Relaxed point defects in GeNi3 (Pm-3m)

Each is one defect in a periodic cell, named by the atoms that it adds and removes. Nearby atoms may have rearranged, and its site needn't be the most stable one. Unless it was free, the lattice is the bulk crystal's, which may come from another functional.

One Ni vacancy (Ge16Ni47), relaxed in r2SCAN:
63
Lattice="-7.0653 -7.0653 0 0 7.0653 7.0653 -7.0653 0 -7.0653" pbc="T T T"
Ge -10.602 -3.536 -7.061
Ni -10.62 -5.299 -5.299
Ni -8.834 -3.533 -5.299
Ni -7.065 -1.757 -5.299
Ni -8.803 0.014 -5.299
Ni -5.328 0.014 -5.299
Ge -7.065 0.028 -3.561
Ge -10.602 -7.061 -3.536
Ni -8.834 -5.299 -3.533
Ge -10.602 -3.536 -3.536
Ge -7.065 -3.531 -3.531
Ni -12.365 -1.77 -3.534
Ni -8.831 -1.763 -3.534
Ni -5.3 -1.763 -3.534
Ni -8.803 1.766 -3.546
Ni -5.328 1.766 -3.546
Ni -7.065 -5.299 -1.757
Ni -12.365 -3.534 -1.77
Ni -8.831 -3.534 -1.763
Ni -5.3 -3.534 -1.763
Ni -10.598 -1.766 -1.766
Ni -7.065 -1.766 -1.766
Ni -3.533 -1.766 -1.766
Ni -12.365 0.001 -1.763
Ni -8.831 0.001 -1.77
Ni -5.3 0.001 -1.77
Ni -1.766 0.001 -1.763
Ni -7.065 1.766 -1.776
Ni -3.533 1.766 -1.766
Ni -8.803 -5.299 0.014
Ni -5.328 -5.299 0.014
Ge -7.065 -3.561 0.028
Ni -12.365 -1.763 0.001
Ni -8.831 -1.77 0.001
Ni -5.3 -1.77 0.001
Ni -1.766 -1.763 0.001
Ge -10.602 0.004 0.004
Ge -7.065 -0.002 -0.002
Ge -3.528 0.004 0.004
Ge 0 0.028 0.028
Ni -8.834 1.766 0.001
Ni -5.296 1.766 0.001
Ge -7.065 3.534 -0.002
Ge -3.528 3.529 0.004
Ni -8.803 -3.546 1.766
Ni -5.328 -3.546 1.766
Ni -7.065 -1.776 1.766
Ni -3.533 -1.766 1.766
Ni -8.834 0.001 1.766
Ni -5.296 0.001 1.766
Ni -7.065 1.766 1.766
Ni -3.511 1.766 1.766
Ni -5.296 3.532 1.766
Ni -3.533 5.299 1.766
Ge -7.065 -0.002 3.534
Ge -3.528 0.004 3.529
Ni -5.296 1.766 3.532
Ge -3.528 3.529 3.529
Ge 0 3.505 3.505
Ni -1.766 5.295 3.531
Ni -3.533 1.766 5.299
Ni -1.766 3.531 5.295
Ni 0 5.299 5.299

One Ge vacancy (Ge15Ni48, net moment 6.2 μB), relaxed in r2SCAN:
63
Lattice="-7.0653 -7.0653 0 0 7.0653 7.0653 -7.0653 0 -7.0653" pbc="T T T"
Ni -10.602 -5.301 -5.301
Ni -8.83 -3.528 -5.301
Ni -7.065 -1.74 -5.325
Ni -5.325 0 -5.325
Ge -7.065 0 -3.57
Ni -8.83 -5.301 -3.528
Ge -10.598 -3.533 -3.533
Ge -7.065 -3.533 -3.533
Ni -8.83 -1.764 -3.537
Ni -5.301 -1.764 -3.537
Ge -3.533 0 -3.533
Ni -5.301 1.764 -3.537
Ni -8.83 -3.537 -1.764
Ni -5.301 -3.537 -1.764
Ni -10.602 -1.764 -1.764
Ni -7.065 -1.769 -1.769
Ni -3.528 -1.764 -1.764
Ni -8.834 0 -1.769
Ni -5.297 0 -1.769
Ni -7.065 1.769 -1.769
Ni -3.528 1.764 -1.764
Ni -5.301 3.537 -1.764
Ni -7.065 -5.325 -1.74
Ni -1.74 0 -1.74
Ni -5.325 -5.325 0
Ge -7.065 -3.57 0
Ge -3.533 -3.533 0
Ni -8.834 -1.769 0
Ni -5.297 -1.769 0
Ni -1.74 -1.74 0
Ge -10.636 0 0
Ge -7.065 0 0
Ge -3.495 0 0
Ni -1.74 1.74 0
Ni -8.834 1.769 0
Ni -5.297 1.769 0
Ge -3.533 3.533 0
Ge -7.065 3.57 0
Ni -5.325 5.325 0
Ni -1.74 0 1.74
Ni 0 1.74 1.74
Ni -5.301 -3.537 1.764
Ni -7.065 -1.769 1.769
Ni -3.528 -1.764 1.764
Ni -8.834 0 1.769
Ni -5.297 0 1.769
Ni -7.065 1.769 1.769
Ni -3.528 1.764 1.764
Ni -5.301 3.537 1.764
Ni -1.764 3.528 1.764
Ni -3.537 5.301 1.764
Ni -5.301 -1.764 3.537
Ge -3.533 0 3.533
Ni -5.301 1.764 3.537
Ni -1.764 1.764 3.528
Ge -3.533 3.533 3.533
Ge 0 3.533 3.533
Ni -1.764 5.301 3.537
Ge -7.065 0 3.57
Ni -5.325 0 5.325
Ni -3.537 1.764 5.301
Ni -1.764 3.537 5.301
Ni 0 5.325 5.325
